Relaxed structures: I41md NbAs(101) on P63/mmc Ti2AlN(0001)

3 cells of NbAs(101) on 8 of Ti2AlN(0001), with [13-1] along [5-4-10]; the film is strained by −0.5% and −2.6% in the plane and +1.3% along its normal. The learned potential PET-MAD placed the film on the substrate, for up to three pairs of terminations. DFT then relaxed up to 6 Å on each side of the interface, with the rest of the substrate held and the rest of the film rigid, and the same atoms of each slab alone.

The strained slab of I41md NbAs(101) alone (24 As and 24 Nb atoms), relaxed in r2SCAN+rVV10:
48
Lattice="-1.4876 7.7296 0 -7.4378 -2.5765 0 0 0 25.92" pbc="T T F"
As -3.12 1.436 6.62
As -6.096 3.153 6.619
As -1.633 7.448 6.62
Nb -0.731 2.14 7.305
Nb -3.707 3.857 7.305
Nb -6.681 5.574 7.305
Nb -2.283 -0.55 8.072
Nb -5.259 1.167 8.072
Nb -8.234 2.885 8.072
As -6.437 -0.873 9.133
As -1.975 3.421 9.133
As -4.949 5.139 9.134
As -3.59 0.623 9.987
As -6.565 2.34 9.987
As -2.102 6.635 9.988
Nb -1.176 1.368 10.541
Nb -4.151 3.086 10.541
Nb -7.127 4.803 10.541
Nb -5.77 0.282 11.367
Nb -1.307 4.576 11.367
Nb -4.282 6.294 11.367
As -6.941 -1.745 12.5
As -2.478 2.549 12.5
As -5.453 4.267 12.5
As -4.082 -0.23 13.306
As -7.057 1.488 13.306
As -2.594 5.782 13.306
Nb -1.67 0.513 13.914
Nb -4.645 2.231 13.914
Nb -7.62 3.948 13.914
Nb -6.254 -0.557 14.727
Nb -1.791 3.737 14.727
Nb -4.766 5.455 14.727
As -2.971 1.696 15.83
As -5.946 3.414 15.83
As -1.483 7.708 15.83
As -4.576 -1.09 16.712
As -7.551 0.628 16.712
As -3.088 4.922 16.712
Nb -2.14 -0.301 17.307
Nb -5.116 1.417 17.307
Nb -8.091 3.134 17.307
Nb -6.8 -1.511 17.992
Nb -2.337 2.784 17.992
Nb -5.312 4.501 17.992
As -3.426 0.932 19.283
As -6.401 2.65 19.283
As -1.939 6.944 19.283

The interface (16 Al, 24 As, 16 N, 24 Nb and 32 Ti atoms), relaxed in r2SCAN+rVV10:
112
Lattice="-1.4876 7.7296 0 -7.4378 -2.5765 0 0 0 38.4" pbc="T T F"
Al -7.437 -0.862 6.621
Al -4.462 -0.862 6.621
Al -5.949 1.715 6.621
Al -2.974 1.715 6.621
Al -7.437 4.291 6.621
Al -4.462 4.291 6.621
Al -1.486 4.291 6.621
Al -2.974 6.868 6.621
Ti -5.951 -1.719 8.849
Ti -7.438 0.858 8.849
Ti -4.463 0.858 8.849
Ti -1.488 0.858 8.849
Ti -5.951 3.434 8.849
Ti -2.975 3.434 8.849
Ti -4.463 6.011 8.849
Ti -1.488 6.011 8.849
N -5.951 0.001 10.02
N -2.976 0.001 10.02
N -0.001 0.001 10.02
N -7.439 2.577 10.02
N -4.464 2.577 10.02
N -1.489 2.577 10.02
N -5.951 5.154 10.02
N -2.976 5.154 10.02
Ti -7.439 -0.859 11.182
Ti -4.464 -0.859 11.182
Ti -5.951 1.718 11.182
Ti -2.976 1.718 11.182
Ti -7.439 4.294 11.182
Ti -4.464 4.294 11.182
Ti -1.489 4.294 11.182
Ti -2.976 6.871 11.182
Al -5.95 -1.718 13.388
Al -7.438 0.859 13.388
Al -4.463 0.859 13.388
Al -1.488 0.859 13.388
Al -5.95 3.435 13.388
Al -2.975 3.435 13.388
Al -4.463 6.012 13.388
Al -1.488 6.012 13.388
Ti -4.477 -0.861 15.602
Ti -5.94 1.733 15.634
Ti -2.952 1.728 15.643
Ti -7.449 4.294 15.622
Ti -4.448 4.266 15.607
Ti -1.486 4.283 15.627
Ti -2.96 6.887 15.616
Ti -7.45 -0.861 15.651
N -5.936 -0.002 16.736
N -6.016 5.143 16.745
N -2.968 -0.008 16.76
N -0.014 0.028 16.781
N -7.434 2.601 16.794
N -4.458 2.596 16.824
N -1.486 2.56 16.837
N -2.942 5.144 16.776
Ti -4.502 5.95 17.758
Ti -7.421 0.854 17.908
Ti -4.417 0.885 17.894
Ti -1.504 6.068 17.927
Ti -6.017 -1.689 18.027
Ti -2.931 3.425 18.02
Ti -5.951 3.502 17.974
Ti -1.508 0.803 18.122
As -5.803 0.314 19.835
As -1.269 4.512 19.821
As -4.09 6.516 19.937
As -2.996 1.782 20.247
As -8.81 5.128 20.276
As -5.932 3.406 20.509
Nb -0.539 2.417 21.076
Nb -3.526 4.217 21.089
Nb -6.426 5.911 21.072
Nb -2.052 -0.177 22.031
Nb -5.045 1.433 21.989
Nb -8.083 3.178 21.98
As -6.249 -0.607 23.024
As -1.805 3.694 23.026
As -4.75 5.459 23.06
As -3.389 0.952 23.926
As -6.371 2.648 23.882
As -1.891 6.954 23.919
Nb -0.968 1.692 24.466
Nb -3.959 3.407 24.461
Nb -6.919 5.115 24.464
Nb -5.572 0.592 25.282
Nb -1.11 4.887 25.282
Nb -4.085 6.604 25.282
As -6.738 -1.424 26.416
As -2.275 2.87 26.416
As -5.251 4.588 26.416
As -3.919 0.022 27.229
As -6.894 1.74 27.229
As -2.431 6.034 27.229
Nb -1.493 0.785 27.748
Nb -4.469 2.503 27.748
Nb -7.444 4.22 27.748
Nb -6.068 -0.263 28.688
Nb -1.605 4.031 28.688
Nb -4.58 5.749 28.688
As -7.269 -2.35 29.613
As -2.806 1.944 29.613
As -5.782 3.662 29.613
As -4.394 -0.799 30.765
As -7.369 0.919 30.765
As -2.906 5.213 30.765
Nb -1.898 0.082 31.131
Nb -4.873 1.8 31.131
Nb -7.848 3.517 31.131
Nb -6.746 -1.428 31.829
Nb -2.283 2.866 31.829
Nb -5.258 4.584 31.829

The strained slab of I41md NbAs(101) alone (24 As and 24 Nb atoms), relaxed in r2SCAN+rVV10:
48
Lattice="-1.4876 7.7296 0 -7.4378 -2.5765 0 0 0 25.6" pbc="T T F"
As -5.7 0.4 6.741
As -1.237 4.694 6.741
As -4.212 6.412 6.741
As -7.376 -2.505 7.543
As -2.913 1.79 7.543
As -5.888 3.507 7.543
Nb -7.912 0.003 8.127
Nb -3.449 4.298 8.128
Nb -6.424 6.015 8.127
Nb -2.101 -0.239 8.956
Nb -5.076 1.478 8.956
Nb -8.052 3.196 8.956
As -6.249 -0.553 10.081
As -1.787 3.741 10.081
As -4.762 5.459 10.081
As -3.396 0.953 10.923
As -6.371 2.671 10.923
As -1.909 6.965 10.923
Nb -0.981 1.702 11.514
Nb -3.956 3.42 11.514
Nb -6.931 5.137 11.514
Nb -5.567 0.629 12.331
Nb -1.104 4.923 12.331
Nb -4.079 6.641 12.331
As -6.732 -1.388 13.465
As -2.27 2.906 13.465
As -5.245 4.624 13.465
As -3.913 0.059 14.278
As -6.888 1.776 14.278
As -2.426 6.071 14.278
Nb -1.488 0.821 14.797
Nb -4.463 2.539 14.797
Nb -7.438 4.257 14.797
Nb -6.062 -0.227 15.736
Nb -1.599 4.067 15.736
Nb -4.574 5.785 15.736
As -7.264 -2.313 16.662
As -2.801 1.981 16.662
As -5.776 3.699 16.662
As -4.388 -0.762 17.814
As -7.363 0.955 17.814
As -2.901 5.25 17.814
Nb -1.892 0.119 18.18
Nb -4.867 1.836 18.18
Nb -7.842 3.554 18.18
Nb -6.74 -1.391 18.878
Nb -2.277 2.903 18.878
Nb -5.253 4.621 18.878
